Relaxed structures from a DFT study of interstitial Cu at the Lomer edge dislocation in Si (Fd-3m)

They can include metastable forms and reference structures, such as a clean host or a free molecule. Learned potentials proposed many of the starting structures, and made any amorphous part.

The defect in the dipole's cell (CuSi560, net moment 1 μB), relaxed in r2SCAN:
561
Lattice="19.118 -19.3038 -1.9265 19.1181 19.3038 1.9234 0 0 15.3992" pbc="T T T"
Si 19.202 -17.246 -0.002
Si 21.218 -15.863 -0.002
Si 17.394 -15.836 -0.003
Si 15.89 -11.683 -0.001
Si 19.629 -11.737 -0.001
Si 23.471 -11.728 -0.001
Si 12.124 -11.557 -0.003
Si 25.45 -10.363 0
Si 10.193 -10.291 -0.002
Si 14.048 -10.294 -0.002
Si 17.78 -10.32 -0.001
Si 21.552 -10.342 -0.001
Si 8.274 -6.471 -0.002
Si 12.115 -6.47 -0.002
Si 15.825 -6.309 -0.002
Si 19.529 -6.192 -0.001
Si 23.396 -6.161 0.001
Si 27.355 -6.017 0.009
Si 31.275 -6.019 0.007
Si 10.195 -5.236 -0.002
Si 6.492 -5.021 -0.001
Si 13.898 -5.021 -0.002
Si 17.577 -4.814 -0.001
Si 21.393 -4.802 -0.001
Si 25.29 -4.735 0.001
Si 33.345 -4.739 -0.004
Si 29.315 -4.534 0.015
Si 9.004 -1.242 -0.002
Si 11.386 -1.242 -0.001
Si 5.414 -0.762 0
Si 14.976 -0.762 -0.001
Si 1.545 -0.706 -0.001
Si 18.844 -0.706 -0.002
Si 22.713 -0.666 0
Si 35.91 -0.664 -0.003
Si 26.632 -0.527 -0.017
Si 31.977 -0.54 -0.008
Si 18.858 -18.589 1.924
Si 17.581 -14.483 1.924
Si 21.396 -14.492 1.924
Si 19.532 -13.104 1.924
Si 23.397 -13.131 1.924
Si 15.82 -12.999 1.923
Si 10.194 -9.01 1.922
Si 14.049 -9.009 1.923
Si 17.782 -8.983 1.923
Si 21.552 -8.951 1.924
Si 25.451 -8.927 1.925
Si 29.314 -8.918 1.926
Si 8.262 -7.745 1.923
Si 12.126 -7.745 1.923
Si 15.893 -7.621 1.923
Si 19.626 -7.56 1.924
Si 23.47 -7.565 1.925
Si 27.379 -7.475 1.926
Si 10.195 -3.99 1.923
Si 6.586 -3.72 1.924
Si 13.806 -3.72 1.923
Si 17.387 -3.457 1.924
Si 21.21 -3.433 1.924
Si 25.146 -3.347 1.933
Si 33.501 -3.349 1.921
Si 8.507 -2.475 1.923
Si 11.884 -2.475 1.924
Si 4.991 -2.095 1.925
Si 15.401 -2.095 1.924
Si 19.195 -2.049 1.922
Si 23.051 -2.016 1.93
Si 35.589 -2.017 1.924
Si 27.008 -1.859 1.909
Si 31.624 -1.888 1.92
Si 7.941 1.899 1.925
Si 12.447 1.899 1.925
Si 3.941 2.025 1.925
Si 16.444 2.026 1.924
Si 20.297 2.06 1.922
Si 24.075 2.122 1.911
Si 34.53 2.105 1.921
Si 27.607 2.488 1.888
Si 30.987 2.463 1.904
Si 10.194 3.115 1.925
Si 6.046 3.347 1.925
Si 14.34 3.348 1.925
Si 18.284 3.443 1.923
Si 22.096 3.477 1.92
Si 25.685 3.732 1.915
Si 32.915 3.71 1.923
Si 29.308 3.99 1.919
Si 8.259 7.49 1.926
Si 12.13 7.49 1.926
Si 16.034 7.575 1.925
Si 19.874 7.57 1.923
Si 23.611 7.625 1.922
Si 27.379 7.748 1.92
Si 10.195 8.935 1.927
Si 14.056 8.941 1.926
Si 17.952 8.962 1.924
Si 21.722 8.987 1.923
Si 25.455 9.011 1.922
Si 23.683 12.995 1.922
Si 16.116 13.138 1.924
Si 19.979 13.111 1.923
Si 18.117 14.5 1.923
Si 21.931 14.49 1.923
Si 29.359 -3.059 1.989
Cu 28.975 -0.959 3.253
Si 19.202 -17.246 3.85
Si 21.218 -15.863 3.849
Si 15.89 -11.683 3.846
Si 19.629 -11.737 3.849
Si 23.471 -11.728 3.849
Si 12.124 -11.558 3.846
Si 25.451 -10.363 3.85
Si 10.193 -10.291 3.847
Si 14.048 -10.294 3.847
Si 17.78 -10.32 3.848
Si 21.552 -10.342 3.849
Si 8.274 -6.47 3.848
Si 12.115 -6.47 3.848
Si 15.826 -6.308 3.848
Si 19.53 -6.193 3.848
Si 23.396 -6.164 3.85
Si 10.195 -5.236 3.849
Si 6.492 -5.021 3.849
Si 13.898 -5.021 3.848
Si 17.578 -4.813 3.848
Si 21.395 -4.803 3.849
Si 9.005 -1.242 3.849
Si 11.386 -1.242 3.849
Si 14.974 -0.762 3.849
Si 18.841 -0.707 3.849
Si 35.921 -0.667 3.849
Si 7.549 0.548 3.85
Si 12.841 0.549 3.849
Si 16.779 0.674 3.849
Si 20.645 0.72 3.849
Si 24.46 0.811 3.847
Si 30.485 1.2 3.814
Si 28.058 1.27 3.83
Si 18.107 4.812 3.849
Si 21.917 4.826 3.849
Si 25.605 5.025 3.846
Si 33.009 5.016 3.845
Si 29.308 5.236 3.842
Si 16.107 6.173 3.85
Si 19.968 6.205 3.849
Si 23.676 6.312 3.847
Si 27.389 6.473 3.845
Si 31.23 6.47 3.845
Si 21.724 10.323 3.847
Si 25.457 10.296 3.847
Si 14.058 10.376 3.85
Si 17.955 10.352 3.85
Si 16.038 11.739 3.85
Si 19.879 11.745 3.849
Si 23.614 11.683 3.847
Si 22.124 15.845 3.848
Si 18.306 15.869 3.849
Si 20.318 17.254 3.848
Si 17.395 -15.836 3.85
Si 27.356 -6.034 3.852
Si 31.282 -6.038 3.853
Si 25.29 -4.739 3.857
Si 33.345 -4.738 3.85
Si 29.324 -4.577 3.866
Si 5.415 -0.762 3.85
Si 1.548 -0.707 3.85
Si 22.696 -0.67 3.851
Si 31.997 -0.55 3.85
Si 26.57 -0.539 3.864
Si 3.609 0.672 3.85
Si 34.126 0.778 3.85
Si 10.194 4.577 3.85
Si 6.171 4.745 3.85
Si 14.215 4.745 3.85
Si 8.233 6.041 3.851
Si 12.155 6.042 3.851
Si 12.133 11.828 3.851
Si 18.852 -18.59 5.774
Si 17.582 -14.482 5.775
Si 21.396 -14.492 5.774
Si 19.533 -13.103 5.774
Si 23.397 -13.131 5.774
Si 15.818 -13.001 5.767
Si 10.194 -9.011 5.772
Si 14.049 -9.009 5.772
Si 17.781 -8.984 5.772
Si 21.552 -8.952 5.774
Si 25.451 -8.928 5.776
Si 29.314 -8.92 5.776
Si 8.263 -7.745 5.773
Si 12.126 -7.745 5.772
Si 15.892 -7.622 5.773
Si 19.626 -7.561 5.773
Si 23.47 -7.566 5.775
Si 27.378 -7.477 5.778
Si 10.195 -3.99 5.774
Si 6.585 -3.72 5.774
Si 13.806 -3.72 5.774
Si 17.388 -3.457 5.773
Si 21.212 -3.434 5.774
Si 25.154 -3.339 5.778
Si 33.472 -3.34 5.775
Si 29.316 -3.085 5.76
Si 8.506 -2.475 5.774
Si 11.884 -2.476 5.774
Si 4.989 -2.096 5.775
Si 15.401 -2.095 5.773
Si 19.196 -2.05 5.774
Si 23.052 -2.018 5.774
Si 35.576 -2.018 5.773
Si 27.048 -1.89 5.778
Si 31.576 -1.893 5.775
Si 7.941 1.899 5.775
Si 12.447 1.899 5.775
Si 3.941 2.025 5.775
Si 16.445 2.026 5.774
Si 20.298 2.06 5.776
Si 24.077 2.117 5.784
Si 34.531 2.104 5.775
Si 30.979 2.444 5.762
Si 27.622 2.473 5.797
Si 10.194 3.116 5.775
Si 6.046 3.347 5.775
Si 14.341 3.348 5.775
Si 18.284 3.443 5.775
Si 22.099 3.476 5.778
Si 25.695 3.718 5.768
Si 32.907 3.699 5.759
Si 29.313 3.983 5.762
Si 8.259 7.489 5.776
Si 12.13 7.489 5.776
Si 16.034 7.575 5.775
Si 19.874 7.57 5.774
Si 23.611 7.626 5.771
Si 27.38 7.748 5.77
Si 10.195 8.934 5.777
Si 14.056 8.941 5.776
Si 17.952 8.963 5.775
Si 21.722 8.988 5.772
Si 25.456 9.011 5.771
Si 23.683 12.996 5.772
Si 16.116 13.139 5.776
Si 19.979 13.111 5.774
Si 18.116 14.5 5.774
Si 21.931 14.49 5.773
Si 19.201 -17.246 7.699
Si 21.218 -15.863 7.699
Si 17.392 -15.839 7.698
Si 15.889 -11.685 7.693
Si 19.629 -11.736 7.698
Si 23.47 -11.728 7.699
Si 12.125 -11.559 7.694
Si 25.45 -10.364 7.7
Si 10.194 -10.293 7.696
Si 14.048 -10.295 7.696
Si 17.779 -10.322 7.696
Si 21.552 -10.342 7.699
Si 8.274 -6.471 7.698
Si 12.115 -6.471 7.697
Si 15.825 -6.309 7.698
Si 19.529 -6.193 7.698
Si 23.395 -6.164 7.699
Si 27.351 -6.028 7.701
Si 31.274 -6.028 7.701
Si 10.194 -5.236 7.698
Si 6.492 -5.021 7.699
Si 13.898 -5.021 7.698
Si 17.577 -4.814 7.698
Si 21.392 -4.804 7.699
Si 25.288 -4.737 7.702
Si 33.338 -4.737 7.7
Si 29.312 -4.559 7.698
Si 9.004 -1.242 7.699
Si 11.386 -1.242 7.699
Si 5.413 -0.762 7.7
Si 14.976 -0.762 7.699
Si 1.543 -0.707 7.7
Si 18.845 -0.707 7.699
Si 22.714 -0.666 7.699
Si 35.908 -0.665 7.698
Si 26.647 -0.546 7.701
Si 31.969 -0.547 7.7
Si 7.547 0.548 7.7
Si 12.841 0.549 7.699
Si 3.606 0.672 7.7
Si 16.782 0.674 7.699
Si 20.652 0.716 7.699
Si 24.515 0.774 7.699
Si 34.102 0.77 7.698
Si 28.119 1.229 7.71
Si 30.5 1.231 7.701
Si 10.194 4.577 7.701
Si 6.171 4.746 7.7
Si 14.216 4.746 7.7
Si 18.106 4.813 7.7
Si 21.917 4.827 7.702
Si 25.607 5.022 7.694
Si 33.007 5.011 7.685
Si 29.312 5.231 7.691
Si 8.233 6.041 7.701
Si 12.155 6.042 7.701
Si 16.106 6.174 7.701
Si 19.968 6.205 7.701
Si 23.678 6.311 7.695
Si 27.392 6.469 7.692
Si 31.231 6.468 7.692
Si 21.724 10.323 7.697
Si 25.457 10.295 7.696
Si 14.059 10.374 7.703
Si 17.955 10.352 7.7
Si 16.038 11.738 7.701
Si 19.88 11.744 7.699
Si 23.614 11.683 7.697
Si 12.134 11.824 7.706
Si 22.121 15.846 7.698
Si 18.297 15.87 7.699
Si 20.313 17.254 7.699
Si 18.852 -18.59 9.623
Si 17.582 -14.482 9.622
Si 21.397 -14.492 9.624
Si 19.533 -13.103 9.623
Si 23.398 -13.13 9.624
Si 15.824 -12.994 9.622
Si 10.194 -9.012 9.621
Si 14.048 -9.011 9.621
Si 17.78 -8.985 9.622
Si 21.551 -8.952 9.624
Si 25.45 -8.928 9.625
Si 29.312 -8.918 9.626
Si 8.263 -7.746 9.622
Si 12.125 -7.746 9.622
Si 15.892 -7.623 9.622
Si 19.625 -7.562 9.623
Si 23.469 -7.565 9.625
Si 27.376 -7.474 9.626
Si 10.194 -3.99 9.623
Si 6.584 -3.72 9.623
Si 13.805 -3.72 9.623
Si 17.387 -3.458 9.623
Si 21.212 -3.433 9.623
Si 25.158 -3.34 9.626
Si 33.466 -3.34 9.624
Si 29.311 -3.105 9.629
Si 8.506 -2.475 9.623
Si 11.883 -2.476 9.624
Si 4.988 -2.096 9.625
Si 15.401 -2.095 9.623
Si 19.196 -2.05 9.623
Si 23.053 -2.018 9.625
Si 35.571 -2.018 9.623
Si 27.053 -1.894 9.625
Si 31.569 -1.895 9.625
Si 7.941 1.899 9.625
Si 12.448 1.899 9.625
Si 3.941 2.025 9.625
Si 16.446 2.027 9.624
Si 20.301 2.059 9.623
Si 24.093 2.106 9.623
Si 34.525 2.103 9.622
Si 27.619 2.479 9.623
Si 31 2.476 9.618
Si 10.194 3.115 9.625
Si 6.046 3.348 9.625
Si 14.341 3.348 9.625
Si 18.287 3.442 9.624
Si 22.108 3.468 9.624
Si 25.696 3.723 9.62
Si 32.922 3.72 9.618
Si 29.311 3.99 9.618
Si 8.258 7.489 9.627
Si 12.13 7.489 9.626
Si 16.035 7.575 9.626
Si 19.873 7.572 9.624
Si 23.613 7.625 9.62
Si 27.381 7.745 9.618
Si 10.195 8.933 9.627
Si 14.057 8.939 9.628
Si 17.951 8.963 9.625
Si 21.723 8.987 9.622
Si 25.457 9.01 9.62
Si 23.682 12.996 9.622
Si 16.112 13.141 9.625
Si 19.978 13.112 9.624
Si 18.114 14.5 9.624
Si 21.93 14.49 9.623
Si 19.202 -17.246 11.548
Si 21.218 -15.863 11.548
Si 17.394 -15.837 11.546
Si 15.891 -11.682 11.548
Si 19.629 -11.736 11.548
Si 23.471 -11.727 11.549
Si 12.125 -11.558 11.546
Si 10.194 -10.291 11.547
Si 14.048 -10.294 11.547
Si 17.781 -10.32 11.548
Si 21.552 -10.342 11.549
Si 8.274 -6.471 11.547
Si 12.115 -6.471 11.547
Si 15.825 -6.309 11.547
Si 19.528 -6.194 11.548
Si 23.395 -6.163 11.55
Si 10.194 -5.236 11.548
Si 6.491 -5.021 11.548
Si 13.898 -5.022 11.548
Si 17.577 -4.814 11.548
Si 21.392 -4.804 11.548
Si 33.338 -4.737 11.549
Si 9.004 -1.242 11.548
Si 11.386 -1.242 11.549
Si 5.413 -0.763 11.549
Si 14.976 -0.762 11.548
Si 1.543 -0.706 11.549
Si 18.845 -0.706 11.548
Si 22.715 -0.665 11.549
Si 35.907 -0.664 11.547
Si 26.654 -0.54 11.547
Si 31.966 -0.541 11.547
Si 7.547 0.548 11.549
Si 12.842 0.548 11.549
Si 3.606 0.671 11.55
Si 16.782 0.674 11.548
Si 20.653 0.716 11.548
Si 24.519 0.772 11.546
Si 34.101 0.77 11.547
Si 28.118 1.242 11.544
Si 30.5 1.241 11.541
Si 18.107 4.812 11.549
Si 21.918 4.826 11.545
Si 25.605 5.026 11.543
Si 33.014 5.022 11.544
Si 29.311 5.238 11.543
Si 19.968 6.204 11.547
Si 23.676 6.313 11.545
Si 27.39 6.472 11.544
Si 31.232 6.472 11.544
Si 21.724 10.323 11.546
Si 25.458 10.294 11.545
Si 17.953 10.354 11.549
Si 19.879 11.744 11.548
Si 23.614 11.683 11.546
Si 22.119 15.846 11.548
Si 18.294 15.871 11.549
Si 20.311 17.254 11.548
Si 25.451 -10.361 11.551
Si 27.35 -6.028 11.552
Si 31.274 -6.028 11.552
Si 25.286 -4.736 11.552
Si 29.311 -4.565 11.557
Si 10.194 4.577 11.551
Si 6.172 4.746 11.55
Si 14.215 4.746 11.55
Si 8.233 6.042 11.551
Si 12.155 6.043 11.551
Si 16.107 6.173 11.551
Si 14.056 10.376 11.552
Si 16.036 11.74 11.55
Si 12.131 11.829 11.552
Si 18.854 -18.59 13.473
Si 17.582 -14.482 13.472
Si 21.397 -14.492 13.473
Si 19.533 -13.103 13.472
Si 23.397 -13.131 13.473
Si 15.822 -12.997 13.474
Si 10.194 -9.011 13.472
Si 14.049 -9.009 13.472
Si 17.781 -8.983 13.473
Si 21.552 -8.951 13.474
Si 25.452 -8.924 13.478
Si 29.313 -8.915 13.477
Si 8.262 -7.746 13.473
Si 12.126 -7.746 13.472
Si 15.892 -7.622 13.473
Si 19.626 -7.561 13.473
Si 23.47 -7.563 13.476
Si 27.379 -7.467 13.482
Si 10.195 -3.99 13.473
Si 6.585 -3.72 13.473
Si 13.806 -3.72 13.473
Si 17.387 -3.457 13.473
Si 21.212 -3.433 13.473
Si 25.158 -3.337 13.476
Si 33.467 -3.338 13.473
Si 29.311 -3.092 13.477
Si 8.506 -2.475 13.473
Si 11.883 -2.476 13.473
Si 4.988 -2.096 13.474
Si 15.401 -2.095 13.473
Si 19.196 -2.05 13.473
Si 23.053 -2.017 13.474
Si 35.573 -2.017 13.472
Si 27.05 -1.889 13.473
Si 31.572 -1.891 13.472
Si 7.941 1.899 13.474
Si 12.448 1.899 13.474
Si 3.941 2.025 13.474
Si 16.445 2.027 13.473
Si 20.301 2.059 13.473
Si 24.086 2.112 13.465
Si 34.527 2.105 13.469
Si 27.619 2.482 13.463
Si 30.999 2.476 13.464
Si 10.194 3.115 13.475
Si 6.046 3.347 13.475
Si 14.341 3.348 13.474
Si 18.286 3.442 13.474
Si 22.104 3.472 13.468
Si 25.694 3.724 13.468
Si 32.922 3.72 13.469
Si 29.311 3.992 13.468
Si 8.259 7.491 13.476
Si 12.129 7.491 13.476
Si 16.033 7.576 13.474
Si 19.873 7.571 13.471
Si 23.61 7.627 13.469
Si 27.38 7.748 13.469
Si 10.194 8.936 13.478
Si 14.056 8.941 13.476
Si 17.951 8.962 13.473
Si 21.721 8.988 13.471
Si 25.456 9.011 13.47
Si 23.682 12.995 13.471
Si 16.111 13.141 13.475
Si 19.977 13.111 13.473
Si 18.114 14.5 13.474
Si 21.93 14.489 13.473
Si 7.548 0.548 15.399
Si 12.841 0.548 15.399
Si 3.607 0.672 15.399
Si 16.781 0.675 15.398
Si 20.652 0.715 15.398
Si 24.504 0.787 15.39
Si 34.107 0.775 15.394
Si 28.115 1.238 15.381
Si 30.498 1.232 15.382
Si 10.194 4.578 15.4
Si 6.172 4.746 15.4
Si 14.215 4.746 15.399
Si 18.106 4.813 15.398
Si 21.916 4.828 15.393
Si 25.602 5.03 15.389
Si 33.011 5.017 15.397
Si 29.31 5.239 15.393
Si 8.233 6.042 15.4
Si 12.155 6.042 15.4
Si 16.106 6.174 15.399
Si 19.967 6.205 15.396
Si 23.673 6.316 15.394
Si 27.389 6.474 15.394
Si 31.232 6.471 15.395
Si 21.724 10.323 15.397
Si 25.457 10.295 15.396
Si 14.055 10.378 15.402
Si 17.954 10.352 15.398
Si 16.038 11.738 15.399
Si 19.879 11.744 15.398
Si 23.614 11.683 15.396
Si 12.13 11.834 15.406
Si 22.12 15.846 15.398
Si 18.295 15.871 15.398
Si 20.312 17.254 15.398
